Relaxed structures from a DFT study of Co at the Σ7 (321)[-111] symmetric tilt grain boundary in fcc Rh

They can include metastable forms and reference structures, such as a clean host or a free molecule. Learned potentials proposed many of the starting structures, and made any amorphous part.

A periodic cell (CoRh143, net moment 3.7 μB), relaxed in r2SCAN with the first 24 atoms held:
144
Lattice="8.7772 -4.1051 0 2.1943 8.2103 0 0 0 24.8754" pbc="T T T"
Rh 4.859 -0.434 0.525
Rh 2.664 3.671 0.525
Rh 9.247 3.671 0.525
Rh 2.851 1.184 0.847
Rh 9.433 1.184 0.847
Rh 7.239 5.289 0.847
Rh 9.316 -1.677 1.377
Rh 7.122 2.428 1.377
Rh 4.928 6.534 1.377
Rh 0.515 -0.152 1.903
Rh 7.097 -0.152 1.903
Rh 4.903 3.953 1.903
Rh 3.806 -0.152 22.973
Rh 1.611 3.953 22.973
Rh 8.194 3.953 22.973
Rh 6.025 -1.676 23.498
Rh 3.831 2.429 23.498
Rh 10.413 2.429 23.498
Rh 8.336 -2.921 24.029
Rh 6.142 1.184 24.029
Rh 3.947 5.289 24.029
Rh 1.568 -0.434 24.351
Rh 8.15 -0.434 24.351
Rh 5.956 3.671 24.351
Rh 7.134 -2.773 2.428
Rh 4.939 1.332 2.428
Rh 2.745 5.438 2.429
Rh 4.925 -1.33 2.949
Rh 2.731 2.775 2.949
Rh 9.314 2.775 2.95
Rh 2.728 0.142 3.414
Rh 9.31 0.141 3.412
Rh 7.116 4.248 3.412
Rh 0.544 1.614 3.941
Rh 7.127 1.616 3.939
Rh 4.933 5.722 3.944
Rh 7.128 -1.025 4.446
Rh 4.933 3.08 4.447
Rh 2.74 7.184 4.452
Rh 4.934 0.437 4.972
Rh 2.739 4.54 4.973
Rh 9.322 4.541 4.971
Rh 4.933 -2.207 5.474
Rh 2.739 1.896 5.473
Rh 9.321 1.894 5.473
Rh 2.732 -0.734 5.966
Rh 9.314 -0.738 5.96
Rh 7.117 3.366 5.957
Rh 0.544 0.744 6.495
Rh 7.128 0.743 6.494
Rh 4.931 4.848 6.495
Rh 7.118 -1.892 6.977
Rh 4.922 2.214 6.982
Rh 2.73 6.317 6.977
Rh 4.927 -0.429 7.487
Rh 2.727 3.67 7.489
Rh 9.312 3.668 7.48
Rh 2.728 1.029 8.009
Rh 9.311 1.024 8.012
Rh 7.116 5.134 8.003
Rh 9.313 -1.607 8.516
Rh 7.117 2.491 8.512
Rh 4.921 6.595 8.519
Rh 0.549 -0.144 9.041
Rh 7.124 -0.14 9.04
Rh 4.93 3.968 9.041
Rh 7.128 -2.773 9.495
Rh 4.925 1.348 9.512
Rh 2.734 5.432 9.521
Rh 4.915 -1.328 10.028
Rh 9.313 2.77 10.02
Rh 2.719 2.797 10.053
Rh 2.76 0.147 10.546
Rh 7.151 4.257 10.538
Rh 9.362 0.155 10.576
Rh 0.538 1.669 11.053
Rh 7.128 1.685 11.072
Rh 4.918 5.759 11.075
Rh 7.01 -1.181 11.599
Rh 4.781 2.95 11.625
Rh 2.609 6.995 11.609
Rh 5.007 0.444 11.916
Rh 9.391 4.54 11.911
Co 2.834 4.559 11.905
Rh 1.724 0.434 12.948
Rh 8.305 0.438 12.964
Rh 6.144 4.541 12.955
Rh 1.579 2.964 13.208
Rh 3.733 -1.191 13.275
Rh 8.133 2.916 13.293
Rh 6.054 -2.429 13.82
Rh 3.848 1.656 13.827
Rh 1.676 5.755 13.774
Rh 6.074 0.15 14.332
Rh 10.46 4.248 14.321
Rh 3.88 4.252 14.279
Rh 8.244 -1.334 14.848
Rh 3.837 6.875 14.845
Rh 6.036 2.772 14.855
Rh 1.657 1.333 15.359
Rh 8.249 1.323 15.382
Rh 6.046 5.432 15.377
Rh 3.855 -0.145 15.841
Rh 1.675 3.959 15.82
Rh 8.245 3.959 15.844
Rh 6.046 -1.614 16.367
Rh 3.846 2.49 16.364
Rh 10.43 2.487 16.359
Rh 8.234 -3.083 16.865
Rh 6.038 1.024 16.872
Rh 3.843 5.126 16.861
Rh 1.647 -0.437 17.388
Rh 8.234 -0.439 17.393
Rh 6.034 3.668 17.397
Rh 1.647 2.208 17.893
Rh 8.23 2.207 17.899
Rh 6.037 6.313 17.896
Rh 3.849 0.739 18.38
Rh 1.656 4.84 18.374
Rh 8.239 4.843 18.382
Rh 6.035 -0.743 18.92
Rh 3.838 3.363 18.918
Rh 10.422 3.361 18.914
Rh 8.236 -2.214 19.401
Rh 6.041 1.892 19.404
Rh 3.846 5.998 19.398
Rh 1.652 0.433 19.901
Rh 8.236 0.431 19.904
Rh 6.04 4.538 19.905
Rh 3.845 -1.026 20.428
Rh 1.65 3.078 20.429
Rh 8.234 3.078 20.43
Rh 6.035 -2.494 20.937
Rh 3.84 1.612 20.935
Rh 1.647 5.716 20.933
Rh 6.024 0.14 21.464
Rh 3.829 4.246 21.463
Rh 10.413 4.243 21.461
Rh 8.221 -1.332 21.926
Rh 6.026 2.774 21.926
Rh 3.832 6.879 21.924
Rh 1.65 1.33 22.446
Rh 8.233 1.33 22.446
Rh 6.038 5.437 22.447

A periodic cell (CoRh143, net moment 3.8 μB), relaxed in r2SCAN with the first 24 atoms held:
144
Lattice="8.7772 -4.1051 0 2.1943 8.2103 0 0 0 24.8754" pbc="T T T"
Rh 4.859 -0.434 0.525
Rh 2.664 3.671 0.525
Rh 9.247 3.671 0.525
Rh 2.851 1.184 0.847
Rh 9.433 1.184 0.847
Rh 7.239 5.289 0.847
Rh 9.316 -1.677 1.377
Rh 7.122 2.428 1.377
Rh 4.928 6.534 1.377
Rh 0.515 -0.152 1.903
Rh 7.097 -0.152 1.903
Rh 4.903 3.953 1.903
Rh 3.806 -0.152 22.973
Rh 1.611 3.953 22.973
Rh 8.194 3.953 22.973
Rh 6.025 -1.676 23.498
Rh 3.831 2.429 23.498
Rh 10.413 2.429 23.498
Rh 8.336 -2.921 24.029
Rh 6.142 1.184 24.029
Rh 3.947 5.289 24.029
Rh 1.568 -0.434 24.351
Rh 8.15 -0.434 24.351
Rh 5.956 3.671 24.351
Rh 7.135 -2.773 2.425
Rh 4.942 1.334 2.425
Rh 2.747 5.439 2.426
Rh 4.928 -1.33 2.948
Rh 2.733 2.776 2.947
Rh 9.316 2.774 2.948
Rh 2.732 0.144 3.414
Rh 9.315 0.142 3.412
Rh 7.119 4.246 3.41
Rh 0.549 1.614 3.937
Rh 7.13 1.615 3.937
Rh 4.936 5.721 3.94
Rh 7.134 -1.028 4.442
Rh 4.936 3.082 4.445
Rh 2.745 7.184 4.446
Rh 4.945 0.436 4.969
Rh 2.744 4.541 4.972
Rh 9.33 4.538 4.97
Rh 4.94 -2.211 5.471
Rh 2.745 1.891 5.468
Rh 9.33 1.893 5.472
Rh 2.738 -0.74 5.956
Rh 9.322 -0.739 5.953
Rh 7.125 3.363 5.955
Rh 0.555 0.739 6.493
Rh 7.132 0.738 6.487
Rh 4.939 4.849 6.494
Rh 7.132 -1.895 6.974
Rh 4.931 2.215 6.975
Rh 2.741 6.309 6.997
Rh 4.935 -0.431 7.475
Rh 2.738 3.683 7.491
Rh 9.325 3.666 7.477
Rh 2.738 1.026 7.998
Rh 9.335 1.026 8.015
Rh 7.126 5.13 8.003
Rh 9.327 -1.606 8.502
Rh 7.134 2.49 8.503
Rh 4.921 6.591 8.513
Rh 0.56 -0.163 9.041
Rh 7.145 -0.139 9.034
Rh 4.925 3.983 9.036
Rh 7.144 -2.773 9.495
Rh 4.947 1.337 9.489
Co 2.752 5.451 9.484
Rh 4.933 -1.33 10.008
Rh 2.734 2.798 9.999
Rh 9.336 2.767 10.003
Rh 2.778 0.158 10.537
Rh 9.378 0.166 10.53
Rh 7.164 4.262 10.538
Rh 4.939 5.793 11.045
Rh 0.559 1.689 11.057
Rh 7.146 1.683 11.053
Rh 7.012 -1.201 11.604
Rh 4.819 2.916 11.588
Rh 2.647 7.014 11.561
Rh 5.022 0.432 11.908
Rh 2.83 4.55 11.873
Rh 9.416 4.525 11.909
Rh 8.307 0.429 12.949
Rh 1.718 0.433 12.953
Rh 6.107 4.538 12.952
Rh 3.728 -1.183 13.278
Rh 1.546 2.933 13.278
Rh 8.115 2.917 13.275
Rh 6.04 -2.44 13.81
Rh 3.845 1.667 13.81
Rh 1.657 5.773 13.795
Rh 6.064 0.146 14.329
Rh 3.863 4.255 14.322
Rh 10.451 4.251 14.334
Rh 8.224 -1.337 14.852
Rh 6.025 2.77 14.854
Rh 3.832 6.877 14.854
Rh 1.651 1.327 15.376
Rh 8.234 1.326 15.374
Rh 6.038 5.431 15.374
Rh 3.849 -0.145 15.84
Rh 1.654 3.961 15.84
Rh 8.236 3.959 15.841
Rh 6.033 -1.617 16.366
Rh 3.837 2.489 16.366
Rh 10.42 2.487 16.363
Rh 8.224 -3.082 16.872
Rh 6.029 1.023 16.87
Rh 3.835 5.126 16.87
Rh 1.64 -0.438 17.396
Rh 8.222 -0.438 17.396
Rh 6.028 3.667 17.397
Rh 1.639 2.208 17.899
Rh 8.223 2.207 17.898
Rh 6.028 6.312 17.899
Rh 3.843 0.738 18.382
Rh 1.648 4.843 18.382
Rh 8.231 4.843 18.383
Rh 6.027 -0.743 18.919
Rh 3.832 3.362 18.92
Rh 10.415 3.362 18.919
Rh 8.23 -2.213 19.404
Rh 6.035 1.892 19.404
Rh 3.841 5.998 19.403
Rh 1.647 0.433 19.905
Rh 8.23 0.432 19.906
Rh 6.036 4.537 19.906
Rh 3.84 -1.027 20.43
Rh 1.646 3.078 20.431
Rh 8.229 3.077 20.431
Rh 6.031 -2.493 20.937
Rh 3.837 1.612 20.937
Rh 1.643 5.717 20.937
Rh 6.021 0.14 21.464
Rh 3.827 4.245 21.464
Rh 10.41 4.245 21.464
Rh 8.218 -1.332 21.927
Rh 6.024 2.774 21.927
Rh 3.829 6.879 21.927
Rh 1.648 1.331 22.448
Rh 8.231 1.331 22.448
Rh 6.037 5.436 22.448

A periodic cell (CoRh143, net moment 3.4 μB), relaxed in r2SCAN with the first 24 atoms held:
144
Lattice="8.7772 -4.1051 0 2.1943 8.2103 0 0 0 24.8754" pbc="T T T"
Rh 4.859 -0.434 0.525
Rh 2.664 3.671 0.525
Rh 9.247 3.671 0.525
Rh 2.851 1.184 0.847
Rh 9.433 1.184 0.847
Rh 7.239 5.289 0.847
Rh 9.316 -1.677 1.377
Rh 7.122 2.428 1.377
Rh 4.928 6.534 1.377
Rh 0.515 -0.152 1.903
Rh 7.097 -0.152 1.903
Rh 4.903 3.953 1.903
Rh 3.806 -0.152 22.973
Rh 1.611 3.953 22.973
Rh 8.194 3.953 22.973
Rh 6.025 -1.676 23.498
Rh 3.831 2.429 23.498
Rh 10.413 2.429 23.498
Rh 8.336 -2.921 24.029
Rh 6.142 1.184 24.029
Rh 3.947 5.289 24.029
Rh 1.568 -0.434 24.351
Rh 8.15 -0.434 24.351
Rh 5.956 3.671 24.351
Rh 7.135 -2.771 2.423
Rh 4.94 1.331 2.426
Rh 2.747 5.437 2.425
Rh 4.929 -1.33 2.949
Rh 2.733 2.773 2.948
Rh 9.319 2.777 2.95
Rh 2.73 0.14 3.409
Rh 9.312 0.141 3.41
Rh 7.119 4.245 3.407
Rh 0.546 1.615 3.939
Rh 7.134 1.615 3.929
Rh 4.938 5.716 3.936
Rh 7.132 -1.027 4.446
Rh 4.94 3.075 4.446
Rh 2.747 7.182 4.443
Rh 4.941 0.431 4.971
Rh 2.745 4.538 4.97
Rh 9.327 4.533 4.964
Rh 4.941 -2.211 5.468
Rh 2.745 1.891 5.472
Rh 9.325 1.89 5.472
Rh 2.731 -0.746 5.952
Rh 9.315 -0.74 5.956
Rh 7.127 3.36 5.954
Rh 0.549 0.742 6.49
Rh 7.132 0.731 6.507
Rh 4.944 4.843 6.491
Rh 7.125 -1.886 6.978
Rh 4.936 2.204 6.976
Rh 2.739 6.317 6.973
Rh 4.947 -0.438 7.489
Rh 2.735 3.667 7.477
Rh 9.318 3.668 7.475
Rh 2.744 1.022 8
Rh 9.303 1.017 8.002
Rh 7.13 5.137 7.998
Rh 9.307 -1.604 8.503
Rh 7.129 2.476 8.508
Rh 4.937 6.596 8.505
Rh 0.557 -0.14 9.027
Co 7.138 -0.143 9.022
Rh 4.946 3.96 9.034
Rh 7.137 -2.759 9.483
Rh 4.965 1.317 9.493
Rh 2.745 5.434 9.488
Rh 4.945 -1.329 10.01
Rh 2.73 2.777 10.009
Rh 9.316 2.766 10.016
Rh 9.342 0.15 10.527
Rh 2.779 0.152 10.532
Rh 7.166 4.254 10.536
Rh 7.142 1.651 11.04
Rh 0.557 1.677 11.052
Rh 4.944 5.778 11.059
Rh 7.042 -1.163 11.558
Rh 4.823 2.914 11.592
Rh 2.63 7.026 11.588
Rh 5.018 0.428 11.912
Rh 2.82 4.54 11.909
Rh 9.402 4.548 11.904
Rh 1.727 0.432 12.956
Rh 8.313 0.434 12.959
Rh 6.117 4.535 12.956
Rh 3.728 -1.189 13.278
Rh 1.538 2.917 13.277
Rh 8.122 2.923 13.274
Rh 6.047 -2.425 13.807
Rh 3.851 1.674 13.812
Rh 1.657 5.781 13.813
Rh 6.069 0.153 14.334
Rh 3.873 4.257 14.329
Rh 10.455 4.258 14.328
Rh 8.225 -1.331 14.86
Rh 6.032 2.773 14.857
Rh 3.836 6.879 14.859
Rh 1.655 1.329 15.38
Rh 8.239 1.331 15.379
Rh 6.044 5.436 15.378
Rh 3.852 -0.142 15.843
Rh 1.659 3.964 15.842
Rh 8.241 3.966 15.837
Rh 6.036 -1.612 16.369
Rh 3.842 2.492 16.368
Rh 10.424 2.493 16.369
Rh 8.227 -3.08 16.874
Rh 6.033 1.026 16.874
Rh 3.839 5.13 16.873
Rh 1.643 -0.435 17.4
Rh 8.225 -0.434 17.4
Rh 6.032 3.671 17.399
Rh 1.642 2.21 17.901
Rh 8.225 2.212 17.9
Rh 6.031 6.316 17.901
Rh 3.846 0.74 18.386
Rh 1.651 4.846 18.384
Rh 8.234 4.846 18.384
Rh 6.029 -0.74 18.922
Rh 3.835 3.364 18.922
Rh 10.418 3.365 18.922
Rh 8.232 -2.211 19.405
Rh 6.038 1.895 19.406
Rh 3.844 5.999 19.406
Rh 1.649 0.434 19.908
Rh 8.232 0.435 19.907
Rh 6.038 4.54 19.907
Rh 3.842 -1.026 20.433
Rh 1.648 3.08 20.432
Rh 8.231 3.08 20.432
Rh 6.033 -2.492 20.938
Rh 3.839 1.613 20.938
Rh 1.644 5.718 20.937
Rh 6.022 0.141 21.465
Rh 3.828 4.246 21.465
Rh 10.411 4.246 21.465
Rh 8.219 -1.33 21.928
Rh 6.025 2.775 21.928
Rh 3.83 6.88 21.928
Rh 1.649 1.332 22.449
Rh 8.232 1.332 22.448
Rh 6.038 5.437 22.449

A periodic cell (CoRh143, net moment 3.7 μB), relaxed in r2SCAN with the first 24 atoms held:
144
Lattice="8.7772 -4.1051 0 2.1943 8.2103 0 0 0 24.8754" pbc="T T T"
Rh 4.859 -0.434 0.525
Rh 2.664 3.671 0.525
Rh 9.247 3.671 0.525
Rh 2.851 1.184 0.847
Rh 9.433 1.184 0.847
Rh 7.239 5.289 0.847
Rh 9.316 -1.677 1.377
Rh 7.122 2.428 1.377
Rh 4.928 6.534 1.377
Rh 0.515 -0.152 1.903
Rh 7.097 -0.152 1.903
Rh 4.903 3.953 1.903
Rh 3.806 -0.152 22.973
Rh 1.611 3.953 22.973
Rh 8.194 3.953 22.973
Rh 6.025 -1.676 23.498
Rh 3.831 2.429 23.498
Rh 10.413 2.429 23.498
Rh 8.336 -2.921 24.029
Rh 6.142 1.184 24.029
Rh 3.947 5.289 24.029
Rh 1.568 -0.434 24.351
Rh 8.15 -0.434 24.351
Rh 5.956 3.671 24.351
Rh 7.136 -2.771 2.425
Rh 4.942 1.335 2.425
Rh 2.748 5.44 2.425
Rh 4.929 -1.328 2.948
Rh 2.735 2.777 2.947
Rh 9.317 2.777 2.948
Rh 2.733 0.146 3.412
Rh 9.315 0.144 3.408
Rh 7.121 4.25 3.409
Rh 0.549 1.617 3.939
Rh 7.133 1.618 3.937
Rh 4.938 5.724 3.939
Rh 7.134 -1.022 4.444
Rh 4.94 3.084 4.444
Rh 2.746 7.188 4.443
Rh 4.942 0.441 4.968
Rh 2.748 4.546 4.966
Rh 9.329 4.544 4.968
Rh 4.941 -2.205 5.47
Rh 2.75 1.903 5.472
Rh 9.331 1.9 5.471
Rh 2.738 -0.735 5.957
Rh 9.322 -0.734 5.951
Rh 7.128 3.371 5.952
Rh 0.555 0.749 6.486
Rh 7.139 0.746 6.489
Rh 4.943 4.853 6.494
Rh 7.129 -1.889 6.974
Rh 4.939 2.221 6.976
Rh 2.74 6.324 6.976
Rh 4.934 -0.428 7.477
Rh 2.74 3.674 7.471
Rh 9.325 3.676 7.478
Rh 2.742 1.034 8
Rh 9.327 1.038 8.002
Rh 7.132 5.135 8.004
Rh 9.328 -1.601 8.503
Rh 7.128 2.5 8.504
Rh 4.935 6.603 8.511
Rh 0.566 -0.133 9.047
Rh 7.145 -0.134 9.036
Rh 4.949 3.98 9.046
Rh 7.144 -2.77 9.497
Rh 4.952 1.347 9.493
Rh 2.748 5.459 9.509
Rh 4.932 -1.324 10.014
Rh 2.741 2.792 10.015
Rh 9.332 2.779 10.021
Rh 2.773 0.163 10.533
Rh 9.364 0.167 10.546
Rh 7.177 4.269 10.554
Rh 0.564 1.697 11.046
Rh 7.138 1.683 11.061
Rh 4.927 5.818 11.074
Rh 7.012 -1.202 11.604
Rh 4.817 2.921 11.602
Co 2.607 7.002 11.563
Rh 5.018 0.433 11.909
Rh 9.462 4.514 11.916
Rh 2.819 4.567 11.92
Rh 1.693 0.376 12.917
Rh 8.302 0.427 12.958
Rh 6.107 4.541 12.956
Rh 3.739 -1.183 13.294
Rh 1.525 2.891 13.26
Rh 8.114 2.918 13.275
Rh 6.048 -2.453 13.809
Rh 3.834 1.652 13.811
Rh 1.65 5.769 13.816
Rh 6.059 0.136 14.329
Rh 3.864 4.242 14.33
Rh 10.451 4.238 14.345
Rh 6.018 2.76 14.849
Rh 8.223 -1.343 14.854
Rh 3.831 6.865 14.857
Rh 1.648 1.313 15.367
Rh 8.23 1.32 15.378
Rh 6.037 5.423 15.38
Rh 3.846 -0.151 15.848
Rh 8.23 3.95 15.845
Rh 1.65 3.952 15.84
Rh 6.032 -1.625 16.365
Rh 3.832 2.481 16.364
Rh 10.419 2.48 16.372
Rh 8.222 -3.089 16.873
Rh 6.027 1.017 16.872
Rh 3.832 5.12 16.876
Rh 1.637 -0.443 17.397
Rh 8.221 -0.442 17.397
Rh 6.025 3.661 17.397
Rh 1.637 2.203 17.895
Rh 8.22 2.201 17.902
Rh 6.027 6.307 17.901
Rh 3.841 0.734 18.385
Rh 1.647 4.838 18.387
Rh 8.23 4.838 18.385
Rh 6.026 -0.748 18.919
Rh 3.831 3.357 18.921
Rh 10.414 3.359 18.923
Rh 8.229 -2.217 19.405
Rh 6.034 1.888 19.405
Rh 3.84 5.994 19.406
Rh 1.646 0.429 19.907
Rh 8.228 0.429 19.907
Rh 6.035 4.534 19.907
Rh 3.839 -1.03 20.432
Rh 1.644 3.073 20.43
Rh 8.227 3.075 20.432
Rh 6.031 -2.496 20.937
Rh 3.836 1.609 20.938
Rh 1.642 5.713 20.938
Rh 6.02 0.137 21.464
Rh 3.826 4.242 21.465
Rh 10.409 4.243 21.465
Rh 8.217 -1.333 21.928
Rh 6.023 2.772 21.928
Rh 3.828 6.877 21.928
Rh 1.648 1.33 22.448
Rh 8.23 1.329 22.448
Rh 6.037 5.435 22.448

A periodic cell (CoRh143, net moment 3.4 μB), relaxed in r2SCAN with the first 24 atoms held:
144
Lattice="8.7772 -4.1051 0 2.1943 8.2103 0 0 0 24.8754" pbc="T T T"
Rh 4.859 -0.434 0.525
Rh 2.664 3.671 0.525
Rh 9.247 3.671 0.525
Rh 2.851 1.184 0.847
Rh 9.433 1.184 0.847
Rh 7.239 5.289 0.847
Rh 9.316 -1.677 1.377
Rh 7.122 2.428 1.377
Rh 4.928 6.534 1.377
Rh 0.515 -0.152 1.903
Rh 7.097 -0.152 1.903
Rh 4.903 3.953 1.903
Rh 3.806 -0.152 22.973
Rh 1.611 3.953 22.973
Rh 8.194 3.953 22.973
Rh 6.025 -1.676 23.498
Rh 3.831 2.429 23.498
Rh 10.413 2.429 23.498
Rh 8.336 -2.921 24.029
Rh 6.142 1.184 24.029
Rh 3.947 5.289 24.029
Rh 1.568 -0.434 24.351
Rh 8.15 -0.434 24.351
Rh 5.956 3.671 24.351
Rh 7.136 -2.772 2.425
Rh 4.941 1.334 2.425
Rh 2.747 5.439 2.428
Rh 4.928 -1.329 2.947
Rh 2.734 2.774 2.946
Rh 9.315 2.776 2.947
Rh 2.731 0.143 3.409
Rh 9.311 0.142 3.407
Rh 7.119 4.248 3.41
Rh 0.549 1.617 3.94
Rh 7.13 1.616 3.938
Rh 4.941 5.727 3.942
Rh 7.132 -1.025 4.443
Rh 4.938 3.083 4.444
Rh 2.745 7.189 4.442
Rh 2.747 4.549 4.948
Rh 4.938 0.438 4.969
Rh 9.329 4.541 4.967
Rh 4.944 -2.207 5.473
Rh 2.744 1.9 5.472
Rh 9.329 1.894 5.468
Rh 2.735 -0.736 5.96
Rh 9.323 -0.739 5.954
Rh 7.124 3.365 5.955
Rh 0.555 0.745 6.491
Rh 7.136 0.74 6.493
Rh 4.939 4.849 6.493
Rh 7.125 -1.897 6.975
Rh 4.93 2.213 6.974
Rh 2.739 6.315 6.973
Rh 4.931 -0.432 7.477
Rh 2.737 3.672 7.48
Rh 9.323 3.67 7.475
Rh 9.323 1.026 7.998
Rh 2.741 1.053 8.014
Rh 7.127 5.135 8.002
Rh 9.338 -1.602 8.513
Rh 7.127 2.492 8.508
Rh 4.933 6.602 8.507
Rh 0.563 -0.136 9.037
Rh 7.147 -0.142 9.036
Rh 4.932 3.955 9.028
Rh 7.146 -2.771 9.493
Rh 4.938 1.335 9.496
Rh 2.747 5.415 9.487
Rh 4.929 -1.328 10.013
Co 2.735 2.76 10.02
Rh 9.321 2.773 10.012
Rh 9.365 0.148 10.535
Rh 2.774 0.172 10.543
Rh 7.166 4.258 10.54
Rh 0.584 1.686 11.055
Rh 7.132 1.687 11.062
Rh 4.941 5.784 11.053
Rh 7.018 -1.192 11.591
Rh 4.781 2.92 11.57
Rh 2.626 7.005 11.596
Rh 5.021 0.435 11.913
Rh 2.814 4.51 11.892
Rh 9.423 4.535 11.91
Rh 6.106 4.522 12.948
Rh 1.72 0.42 12.959
Rh 8.307 0.427 12.955
Rh 3.728 -1.199 13.271
Rh 1.533 2.912 13.283
Rh 8.123 2.92 13.277
Rh 6.043 -2.442 13.811
Rh 3.844 1.663 13.815
Rh 1.656 5.765 13.808
Rh 6.065 0.143 14.332
Rh 3.869 4.245 14.33
Rh 10.452 4.245 14.336
Rh 8.221 -1.339 14.859
Rh 6.028 2.765 14.857
Rh 3.835 6.868 14.857
Rh 1.651 1.323 15.38
Rh 8.236 1.324 15.376
Rh 6.04 5.425 15.374
Rh 3.849 -0.15 15.842
Rh 1.654 3.956 15.845
Rh 8.238 3.956 15.844
Rh 6.032 -1.621 16.368
Rh 3.839 2.484 16.369
Rh 10.423 2.484 16.37
Rh 8.224 -3.086 16.875
Rh 6.031 1.019 16.873
Rh 3.836 5.123 16.875
Rh 1.641 -0.441 17.399
Rh 8.223 -0.441 17.399
Rh 6.029 3.664 17.399
Rh 1.64 2.204 17.902
Rh 8.223 2.204 17.901
Rh 6.029 6.309 17.899
Rh 3.844 0.735 18.385
Rh 1.649 4.84 18.386
Rh 8.232 4.84 18.385
Rh 6.027 -0.746 18.922
Rh 3.833 3.359 18.923
Rh 10.416 3.359 18.922
Rh 8.23 -2.215 19.406
Rh 6.036 1.89 19.406
Rh 3.842 5.995 19.406
Rh 1.648 0.43 19.907
Rh 8.23 0.43 19.908
Rh 6.036 4.535 19.907
Rh 3.841 -1.029 20.431
Rh 1.646 3.076 20.433
Rh 8.229 3.076 20.432
Rh 6.032 -2.495 20.938
Rh 3.838 1.61 20.938
Rh 1.643 5.715 20.938
Rh 6.022 0.138 21.465
Rh 3.827 4.243 21.466
Rh 10.41 4.243 21.465
Rh 8.218 -1.332 21.928
Rh 6.024 2.772 21.928
Rh 3.829 6.878 21.927
Rh 1.649 1.33 22.449
Rh 8.231 1.331 22.449
Rh 6.037 5.435 22.449

A periodic cell (CoRh143, net moment 3.5 μB), relaxed in r2SCAN with the first 24 atoms held:
144
Lattice="8.7772 -4.1051 0 2.1943 8.2103 0 0 0 24.8754" pbc="T T T"
Rh 4.859 -0.434 0.525
Rh 2.664 3.671 0.525
Rh 9.247 3.671 0.525
Rh 2.851 1.184 0.847
Rh 9.433 1.184 0.847
Rh 7.239 5.289 0.847
Rh 9.316 -1.677 1.377
Rh 7.122 2.428 1.377
Rh 4.928 6.534 1.377
Rh 0.515 -0.152 1.903
Rh 7.097 -0.152 1.903
Rh 4.903 3.953 1.903
Rh 3.806 -0.152 22.973
Rh 1.611 3.953 22.973
Rh 8.194 3.953 22.973
Rh 6.025 -1.676 23.498
Rh 3.831 2.429 23.498
Rh 10.413 2.429 23.498
Rh 8.336 -2.921 24.029
Rh 6.142 1.184 24.029
Rh 3.947 5.289 24.029
Rh 1.568 -0.434 24.351
Rh 8.15 -0.434 24.351
Rh 5.956 3.671 24.351
Rh 7.137 -2.775 2.426
Rh 4.942 1.332 2.426
Rh 2.748 5.436 2.428
Rh 4.93 -1.332 2.948
Rh 9.319 2.772 2.949
Rh 2.736 2.773 2.95
Rh 2.733 0.139 3.411
Rh 9.316 0.137 3.411
Rh 7.121 4.244 3.408
Rh 0.552 1.611 3.938
Rh 7.134 1.611 3.937
Rh 4.94 5.717 3.938
Rh 7.135 -1.03 4.443
Rh 4.942 3.075 4.445
Rh 2.747 7.181 4.445
Rh 4.944 0.431 4.969
Rh 2.752 4.537 4.974
Rh 9.333 4.536 4.97
Rh 4.943 -2.215 5.468
Rh 2.749 1.89 5.473
Rh 9.332 1.886 5.47
Rh 2.739 -0.745 5.956
Rh 9.327 -0.745 5.95
Rh 7.13 3.357 5.95
Rh 0.558 0.734 6.495
Rh 7.143 0.733 6.494
Rh 4.949 4.84 6.494
Rh 7.135 -1.901 6.973
Rh 4.939 2.204 6.977
Rh 2.743 6.302 6.977
Rh 4.937 -0.443 7.478
Rh 2.745 3.66 7.484
Rh 9.329 3.662 7.471
Rh 2.743 1.023 8.007
Rh 9.331 1.012 8.011
Rh 7.124 5.119 7.998
Rh 9.323 -1.626 8.524
Rh 7.141 2.487 8.506
Rh 4.944 6.592 8.509
Rh 7.153 -0.151 9.03
Rh 0.564 -0.144 9.041
Rh 4.955 3.953 9.041
Rh 7.149 -2.788 9.48
Rh 4.953 1.32 9.498
Rh 2.757 5.42 9.497
Rh 4.949 -1.342 10.02
Rh 2.733 2.757 10.035
Rh 9.332 2.777 10.014
Rh 2.777 0.152 10.548
Rh 9.362 0.114 10.577
Rh 7.186 4.257 10.555
Co 0.602 1.649 11.021
Rh 7.152 1.672 11.054
Rh 4.959 5.778 11.053
Rh 7.079 -1.175 11.557
Rh 4.837 2.903 11.603
Rh 2.648 7.017 11.579
Rh 5.043 0.418 11.92
Rh 2.846 4.54 11.92
Rh 9.476 4.553 11.901
Rh 1.692 0.447 12.935
Rh 8.286 0.463 12.974
Rh 6.107 4.544 12.961
Rh 1.502 2.926 13.237
Rh 3.716 -1.176 13.279
Rh 8.132 2.958 13.277
Rh 6.048 -2.42 13.784
Rh 3.831 1.675 13.801
Rh 1.65 5.788 13.808
Rh 6.052 0.159 14.343
Rh 3.867 4.259 14.336
Rh 10.442 4.263 14.345
Rh 8.211 -1.321 14.856
Rh 6.021 2.779 14.855
Rh 3.823 6.884 14.857
Rh 1.642 1.342 15.361
Rh 8.226 1.345 15.382
Rh 6.035 5.445 15.375
Rh 3.837 -0.134 15.842
Rh 1.648 3.969 15.831
Rh 8.228 3.974 15.843
Rh 6.024 -1.608 16.367
Rh 3.83 2.495 16.365
Rh 10.414 2.499 16.37
Rh 8.218 -3.07 16.874
Rh 6.024 1.033 16.876
Rh 3.83 5.138 16.87
Rh 1.634 -0.427 17.396
Rh 8.218 -0.428 17.396
Rh 6.022 3.677 17.398
Rh 1.635 2.216 17.897
Rh 8.218 2.218 17.902
Rh 6.024 6.322 17.899
Rh 3.838 0.746 18.385
Rh 1.645 4.849 18.38
Rh 8.227 4.851 18.386
Rh 6.023 -0.737 18.92
Rh 3.828 3.369 18.918
Rh 10.411 3.37 18.921
Rh 8.226 -2.206 19.405
Rh 6.032 1.899 19.406
Rh 3.838 6.004 19.403
Rh 1.643 0.438 19.906
Rh 8.227 0.438 19.905
Rh 6.032 4.543 19.906
Rh 3.837 -1.023 20.432
Rh 1.643 3.082 20.43
Rh 8.226 3.083 20.434
Rh 6.029 -2.489 20.938
Rh 3.835 1.616 20.937
Rh 1.64 5.721 20.935
Rh 6.02 0.143 21.463
Rh 3.825 4.249 21.463
Rh 10.408 4.248 21.464
Rh 8.217 -1.329 21.928
Rh 6.022 2.776 21.928
Rh 3.828 6.881 21.927
Rh 1.648 1.332 22.448
Rh 8.231 1.332 22.448
Rh 6.036 5.438 22.448
